Relaxed crystal structures

LiMgCoO3 (C2/m), relaxed in r2SCAN+rVV10:
{"group": "C2/m", "cell": {"a": 4.968, "b": 8.489, "c": 4.99, "beta": 109.63}, "sites": [["Co", "4g", 0, 0.1681, 0], ["Mg", "2b", 0, 0.5, 0], ["Mg", "2c", 0, 0, 0.5], ["Li", "4h", 0, 0.6709, 0.5], ["O", "4i", 0.2256, 0, 0.2294], ["O", "8j", 0.2547, 0.3282, 0.2291]]}

Mg2CoAl3O8 (R-3m), relaxed in r2SCAN+rVV10:
{"group": "R-3m", "cell": {"a": 5.689, "c": 14.028}, "sites": [["Co", "3a", 0, 0, 0], ["Al", "9d", 0.5, 0, 0.5], ["Mg", "6c", 0, 0, 0.373], ["O", "6c", 0, 0, 0.2362], ["O", "18h", 0.1497, 0.8503, 0.0892]]}

CsBiMgTeO6 (P312), relaxed in r2SCAN+rVV10:
{"group": "P312", "cell": {"a": 5.593, "c": 7.1}, "sites": [["Mg", "1a", 0, 0, 0], ["Cs", "1b", 0, 0, 0.5], ["Te", "1c", "1/3", "2/3", 0], ["Bi", "1e", "2/3", "1/3", 0], ["O", "6l", 0.3061, 0.3616, 0.1491]]}

KMgSnSbO6 (P-3), relaxed in r2SCAN+rVV10:
{"group": "P-3", "cell": {"a": 5.324, "c": 10.84}, "sites": [["Mg", "2d", "1/3", "2/3", 0.0423], ["Sb", "2c", 0, 0, 0.2123], ["Sn", "2d", "2/3", "1/3", 0.2286], ["K", "2d", "1/3", "2/3", 0.4609], ["O", "6g", 0.3408, 0.3106, 0.1088], ["O", "6g", 0.7208, 0.6839, 0.3189]]}

KMg3Sn2Sb3O15 (P-3), relaxed in r2SCAN+rVV10:
{"group": "P-3", "cell": {"a": 5.251, "c": 24.208}, "sites": [["Sn", "2d", "1/3", "2/3", 0.0122], ["Mg", "2c", 0, 0, 0.0812], ["Mg", "2d", "2/3", "1/3", 0.1103], ["Sb", "2d", "1/3", "2/3", 0.1875], ["Sn", "2c", 0, 0, 0.2022], ["Mg", "2d", "2/3", "1/3", 0.2821], ["Sb", "2c", 0, 0, 0.3759], ["Sb", "2d", "1/3", "2/3", 0.3719], ["K", "2d", "2/3", "1/3", 0.4823], ["O", "6g", 0.3692, 0.3351, 0.0473], ["O", "6g", 0.6787, 0.707, 0.1437], ["O", "6g", 0.3459, 0.3596, 0.2339], ["O", "6g", 0.6724, 0.6803, 0.3307], ["O", "6g", 0.273, 0.3385, 0.4212]]}

KMg3Ti2Sb3O15 (P-3), relaxed in r2SCAN+rVV10:
{"group": "P-3", "cell": {"a": 5.157, "c": 24.218}, "sites": [["Ti", "2d", "1/3", "2/3", 0.0134], ["Mg", "2c", 0, 0, 0.0801], ["Mg", "2d", "2/3", "1/3", 0.1066], ["Sb", "2d", "1/3", "2/3", 0.1828], ["Ti", "2c", 0, 0, 0.2006], ["Mg", "2d", "2/3", "1/3", 0.2788], ["Sb", "2c", 0, 0, 0.374], ["Sb", "2d", "1/3", "2/3", 0.3708], ["K", "2d", "2/3", "1/3", 0.4836], ["O", "6g", 0.3736, 0.3559, 0.045], ["O", "6g", 0.6868, 0.7087, 0.1419], ["O", "6g", 0.3251, 0.342, 0.2302], ["O", "6g", 0.6707, 0.6774, 0.3287], ["O", "6g", 0.2786, 0.3375, 0.4201]]}

K2CaMg5Sn4Sb6O30 (P3), relaxed in r2SCAN+rVV10:
{"group": "P3", "cell": {"a": 5.268, "c": 24.765}, "sites": [["Sn", "1b", "1/3", "2/3", 0.0119], ["Mg", "1a", 0, 0, 0.0788], ["Mg", "1c", "2/3", "1/3", 0.1075], ["Sb", "1b", "1/3", "2/3", 0.184], ["Sn", "1a", 0, 0, 0.1966], ["Ca", "1c", "2/3", "1/3", 0.2882], ["Sb", "1a", 0, 0, 0.3902], ["Sb", "1b", "1/3", "2/3", 0.3873], ["K", "1c", "2/3", "1/3", 0.4951], ["K", "1b", "1/3", "2/3", 0.5295], ["Sb", "1a", 0, 0, 0.6332], ["Sb", "1c", "2/3", "1/3", 0.6373], ["Mg", "1b", "1/3", "2/3", 0.7248], ["Sn", "1a", 0, 0, 0.8026], ["Sb", "1c", "2/3", "1/3", 0.8169], ["Mg", "1b", "1/3", "2/3", 0.8921], ["Mg", "1a", 0, 0, 0.9209], ["Sn", "1c", "2/3", "1/3", 0.9879], ["O", "3d", 0.3692, 0.3351, 0.046], ["O", "3d", 0.6772, 0.7033, 0.1405], ["O", "3d", 0.3268, 0.358, 0.2305], ["O", "3d", 0.6702, 0.701, 0.3447], ["O", "3d", 0.2757, 0.3372, 0.435], ["O", "3d", 0.7276, 0.6614, 0.5891], ["O", "3d", 0.3275, 0.3194, 0.6774], ["O", "3d", 0.6545, 0.6405, 0.7718], ["O", "3d", 0.3213, 0.2928, 0.8597], ["O", "3d", 0.6305, 0.6646, 0.9537]]}

K2Sr2Mg5TiSb8O30 (P3), relaxed in r2SCAN:
{"group": "P3", "cell": {"a": 5.266, "c": 26.354}, "sites": [["Sb", "1b", "1/3", "2/3", 0.006], ["Mg", "1a", 0, 0, 0.0782], ["Mg", "1c", "2/3", "1/3", 0.093], ["Sb", "1b", "1/3", "2/3", 0.1676], ["Ti", "1a", 0, 0, 0.1849], ["Sr", "1c", "2/3", "1/3", 0.2726], ["Sb", "1a", 0, 0, 0.3776], ["Sb", "1b", "1/3", "2/3", 0.3755], ["K", "1c", "2/3", "1/3", 0.4773], ["K", "1b", "1/3", "2/3", 0.5098], ["Sb", "1a", 0, 0, 0.6108], ["Sb", "1c", "2/3", "1/3", 0.6126], ["Sr", "1b", "1/3", "2/3", 0.7145], ["Sb", "1a", 0, 0, 0.817], ["Sb", "1c", "2/3", "1/3", 0.8181], ["Mg", "1b", "1/3", "2/3", 0.9], ["Mg", "1a", 0, 0, 0.9688], ["Mg", "1c", "2/3", "1/3", 0.9842], ["O", "3d", 0.3447, 0.3298, 0.039], ["O", "3d", 0.6832, 0.7003, 0.131], ["O", "3d", 0.2882, 0.3424, 0.214], ["O", "3d", 0.6693, 0.7077, 0.3346], ["O", "3d", 0.2761, 0.3365, 0.4202], ["O", "3d", 0.7222, 0.6638, 0.5685], ["O", "3d", 0.3312, 0.2911, 0.6541], ["O", "3d", 0.7126, 0.6653, 0.7754], ["O", "3d", 0.3314, 0.3131, 0.858], ["O", "3d", 0.6195, 0.6601, 0.9553]]}

K2Sr2Mg5Ti2Sb6TeO30 (P3), relaxed in r2SCAN+rVV10:
{"group": "P3", "cell": {"a": 5.227, "c": 25.97}, "sites": [["Te", "1b", "1/3", "2/3", 0.0068], ["Mg", "1a", 0, 0, 0.0752], ["Mg", "1c", "2/3", "1/3", 0.099], ["Sb", "1b", "1/3", "2/3", 0.1699], ["Ti", "1a", 0, 0, 0.1867], ["Sr", "1c", "2/3", "1/3", 0.2765], ["Sb", "1a", 0, 0, 0.3823], ["Sb", "1b", "1/3", "2/3", 0.3801], ["K", "1c", "2/3", "1/3", 0.4842], ["K", "1b", "1/3", "2/3", 0.515], ["Sb", "1a", 0, 0, 0.6172], ["Sb", "1c", "2/3", "1/3", 0.6194], ["Sr", "1b", "1/3", "2/3", 0.7227], ["Ti", "1a", 0, 0, 0.8139], ["Sb", "1c", "2/3", "1/3", 0.8294], ["Mg", "1b", "1/3", "2/3", 0.8979], ["Mg", "1a", 0, 0, 0.9271], ["Mg", "1c", "2/3", "1/3", 0.9883], ["O", "3d", 0.3657, 0.3617, 0.043], ["O", "3d", 0.6862, 0.7026, 0.1326], ["O", "3d", 0.2918, 0.3428, 0.2167], ["O", "3d", 0.6694, 0.7074, 0.3383], ["O", "3d", 0.2795, 0.3366, 0.4254], ["O", "3d", 0.72, 0.6635, 0.5743], ["O", "3d", 0.3307, 0.2921, 0.6613], ["O", "3d", 0.7064, 0.6587, 0.7834], ["O", "3d", 0.317, 0.293, 0.8678], ["O", "3d", 0.6234, 0.6704, 0.9589]]}

K2Sr2Mg5Ti2Sb6TeO30 (R3), relaxed in r2SCAN+rVV10:
{"group": "R3", "cell": {"a": 5.213, "c": 78.116}, "sites": [["Te", "3a", 0, 0, 0.3334], ["Mg", "3a", 0, 0, 0.6667], ["Mg", "3a", 0, 0, 0.0245], ["Mg", "3a", 0, 0, 0.9756], ["Mg", "3a", 0, 0, 0.701], ["Mg", "3a", 0, 0, 0.6324], ["Sb", "3a", 0, 0, 0.39], ["Sb", "3a", 0, 0, 0.2767], ["Ti", "3a", 0, 0, 0.0623], ["Ti", "3a", 0, 0, 0.9378], ["Sr", "3a", 0, 0, 0.759], ["Sr", "3a", 0, 0, 0.5744], ["Sb", "3a", 0, 0, 0.1276], ["Sb", "3a", 0, 0, 0.8731], ["Sb", "3a", 0, 0, 0.4602], ["Sb", "3a", 0, 0, 0.2059], ["K", "3a", 0, 0, 0.8283], ["K", "3a", 0, 0, 0.5051], ["O", "9b", 0.3558, 0.3662, 0.014], ["O", "9b", 0.6338, 0.6442, 0.986], ["O", "9b", 0.6869, 0.7026, 0.0444], ["O", "9b", 0.2974, 0.3131, 0.9557], ["O", "9b", 0.2935, 0.3431, 0.0722], ["O", "9b", 0.6571, 0.7065, 0.9278], ["O", "9b", 0.6694, 0.7071, 0.1129], ["O", "9b", 0.2951, 0.3352, 0.8871], ["O", "9b", 0.2806, 0.3365, 0.1419], ["O", "9b", 0.6694, 0.7223, 0.8582]]}

KLaMg3Sb4O15 (P-3), relaxed in r2SCAN:
{"group": "P-3", "cell": {"a": 5.269, "c": 26.137}, "sites": [["Mg", "2d", "1/3", "2/3", 0.0103], ["Sb", "2c", 0, 0, 0.0751], ["Mg", "2d", "2/3", "1/3", 0.0991], ["Mg", "2d", "1/3", "2/3", 0.1734], ["Sb", "2c", 0, 0, 0.1863], ["La", "2d", "2/3", "1/3", 0.2708], ["Sb", "2c", 0, 0, 0.3828], ["Sb", "2d", "1/3", "2/3", 0.3807], ["K", "2d", "2/3", "1/3", 0.4834], ["O", "6g", 0.3522, 0.3206, 0.0449], ["O", "6g", 0.7122, 0.7152, 0.1321], ["O", "6g", 0.3041, 0.3365, 0.2213], ["O", "6g", 0.6692, 0.7039, 0.3396], ["O", "6g", 0.2758, 0.3365, 0.4255]]}

KMg3ScSb4O15 (P-3), relaxed in r2SCAN:
{"group": "P-3", "cell": {"a": 5.23, "c": 24.67}, "sites": [["Mg", "2d", "1/3", "2/3", 0.0105], ["Sb", "2c", 0, 0, 0.0799], ["Mg", "2d", "2/3", "1/3", 0.1056], ["Mg", "2d", "1/3", "2/3", 0.183], ["Sb", "2c", 0, 0, 0.198], ["Sc", "2d", "2/3", "1/3", 0.2735], ["Sb", "2c", 0, 0, 0.376], ["Sb", "2d", "1/3", "2/3", 0.3731], ["K", "2d", "2/3", "1/3", 0.4822], ["O", "6g", 0.3534, 0.3215, 0.0477], ["O", "6g", 0.709, 0.7174, 0.1402], ["O", "6g", 0.3322, 0.3341, 0.2322], ["O", "6g", 0.67, 0.6802, 0.3319], ["O", "6g", 0.2735, 0.3372, 0.4211]]}

K2Sr2Mg5TiSnSb6TeO30 (P3), relaxed in r2SCAN:
{"group": "P3", "cell": {"a": 5.262, "c": 26.211}, "sites": [["Te", "1b", "1/3", "2/3", 0.0071], ["Mg", "1a", 0, 0, 0.075], ["Mg", "1c", "2/3", "1/3", 0.0989], ["Sb", "1b", "1/3", "2/3", 0.169], ["Ti", "1a", 0, 0, 0.1856], ["Sr", "1c", "2/3", "1/3", 0.2754], ["Sb", "1a", 0, 0, 0.3803], ["Sb", "1b", "1/3", "2/3", 0.3782], ["K", "1c", "2/3", "1/3", 0.4814], ["K", "1b", "1/3", "2/3", 0.5141], ["Sb", "1a", 0, 0, 0.6148], ["Sb", "1c", "2/3", "1/3", 0.6169], ["Sr", "1b", "1/3", "2/3", 0.7199], ["Sn", "1a", 0, 0, 0.817], ["Sb", "1c", "2/3", "1/3", 0.827], ["Mg", "1b", "1/3", "2/3", 0.8982], ["Mg", "1a", 0, 0, 0.9301], ["Mg", "1c", "2/3", "1/3", 0.9885], ["O", "3d", 0.3654, 0.3623, 0.0428], ["O", "3d", 0.6856, 0.703, 0.132], ["O", "3d", 0.2907, 0.3423, 0.215], ["O", "3d", 0.6692, 0.7085, 0.3368], ["O", "3d", 0.2777, 0.3365, 0.4229], ["O", "3d", 0.7228, 0.6634, 0.5721], ["O", "3d", 0.3307, 0.2907, 0.6583], ["O", "3d", 0.6813, 0.6443, 0.7829], ["O", "3d", 0.3249, 0.2967, 0.869], ["O", "3d", 0.6222, 0.6707, 0.9597]]}

KLaMg3TiSb2TeO15 (P-3), relaxed in r2SCAN:
{"group": "P-3", "cell": {"a": 5.228, "c": 25.948}, "sites": [["Ti", "2d", "1/3", "2/3", 0.0128], ["Mg", "2c", 0, 0, 0.0717], ["Mg", "2d", "2/3", "1/3", 0.1009], ["Mg", "2d", "1/3", "2/3", 0.1717], ["Te", "2c", 0, 0, 0.18], ["La", "2d", "2/3", "1/3", 0.2679], ["Sb", "2c", 0, 0, 0.3813], ["Sb", "2d", "1/3", "2/3", 0.3794], ["K", "2d", "2/3", "1/3", 0.4837], ["O", "6g", 0.3752, 0.3599, 0.0419], ["O", "6g", 0.7076, 0.7078, 0.1341], ["O", "6g", 0.2835, 0.3221, 0.2202], ["O", "6g", 0.6689, 0.7005, 0.3379], ["O", "6g", 0.2778, 0.3363, 0.4246]]}
